Relaxed structures: VMo4

In VMo4, every Mo atom was replaced by Nb, Ta or W. Each began in the structure of VMo4, and the atoms and the lattice relaxed within its symmetry.

VMo4 (R-3m), relaxed in r2SCAN+SOC:
{"group": "R-3m", "cell": {"a": 4.406, "c": 13.504}, "sites": [["Mo", "6c", 0, 0, 0.2008], ["Mo", "6c", 0, 0, 0.3994], ["V", "3a", 0, 0, 0]]}

VNb4 (R-3m), relaxed in PBEsol:
{"group": "R-3m", "cell": {"a": 4.552, "c": 13.93}, "sites": [["Nb", "6c", 0, 0, 0.1992], ["Nb", "6c", 0, 0, 0.3973], ["V", "3a", 0, 0, 0]]}

VNb4 (R-3m), relaxed in r2SCAN+SOC:
{"group": "R-3m", "cell": {"a": 4.585, "c": 14.114}, "sites": [["Nb", "6c", 0, 0, 0.1987], ["Nb", "6c", 0, 0, 0.397], ["V", "3a", 0, 0, 0]]}

VTa4 (R-3m), relaxed in PBEsol:
{"group": "R-3m", "cell": {"a": 4.559, "c": 13.987}, "sites": [["Ta", "6c", 0, 0, 0.1972], ["Ta", "6c", 0, 0, 0.3966], ["V", "3a", 0, 0, 0]]}

VTa4 (R-3m), relaxed in r2SCAN+SOC:
{"group": "R-3m", "cell": {"a": 4.6, "c": 14.036}, "sites": [["Ta", "6c", 0, 0, 0.196], ["Ta", "6c", 0, 0, 0.3964], ["V", "3a", 0, 0, 0]]}

VW4 (R-3m), relaxed in PBEsol:
{"group": "R-3m", "cell": {"a": 4.409, "c": 13.486}, "sites": [["V", "3a", 0, 0, 0], ["W", "6c", 0, 0, 0.2001], ["W", "6c", 0, 0, 0.399]]}

VW4 (R-3m), relaxed in r2SCAN+SOC:
{"group": "R-3m", "cell": {"a": 4.432, "c": 13.559}, "sites": [["V", "3a", 0, 0, 0], ["W", "6c", 0, 0, 0.2001], ["W", "6c", 0, 0, 0.3991]]}

VNb4 (R-3m), held on the lattice of VMo4, relaxed in r2SCAN:
{"group": "R-3m", "cell": {"a": 4.405, "c": 13.503}, "sites": [["Nb", "6c", 0, 0, 0.1991], ["Nb", "6c", 0, 0, 0.3971], ["V", "3a", 0, 0, 0]]}

VNb4 (R-3m), held on the lattice of VMo4, relaxed in PBEsol:
{"group": "R-3m", "cell": {"a": 4.376, "c": 13.409}, "sites": [["Nb", "6c", 0, 0, 0.1993], ["Nb", "6c", 0, 0, 0.3973], ["V", "3a", 0, 0, 0]]}

VNb4 (R-3m), held on the lattice of VMo4, relaxed in r2SCAN+SOC:
{"group": "R-3m", "cell": {"a": 4.406, "c": 13.504}, "sites": [["Nb", "6c", 0, 0, 0.1991], ["Nb", "6c", 0, 0, 0.3971], ["V", "3a", 0, 0, 0]]}
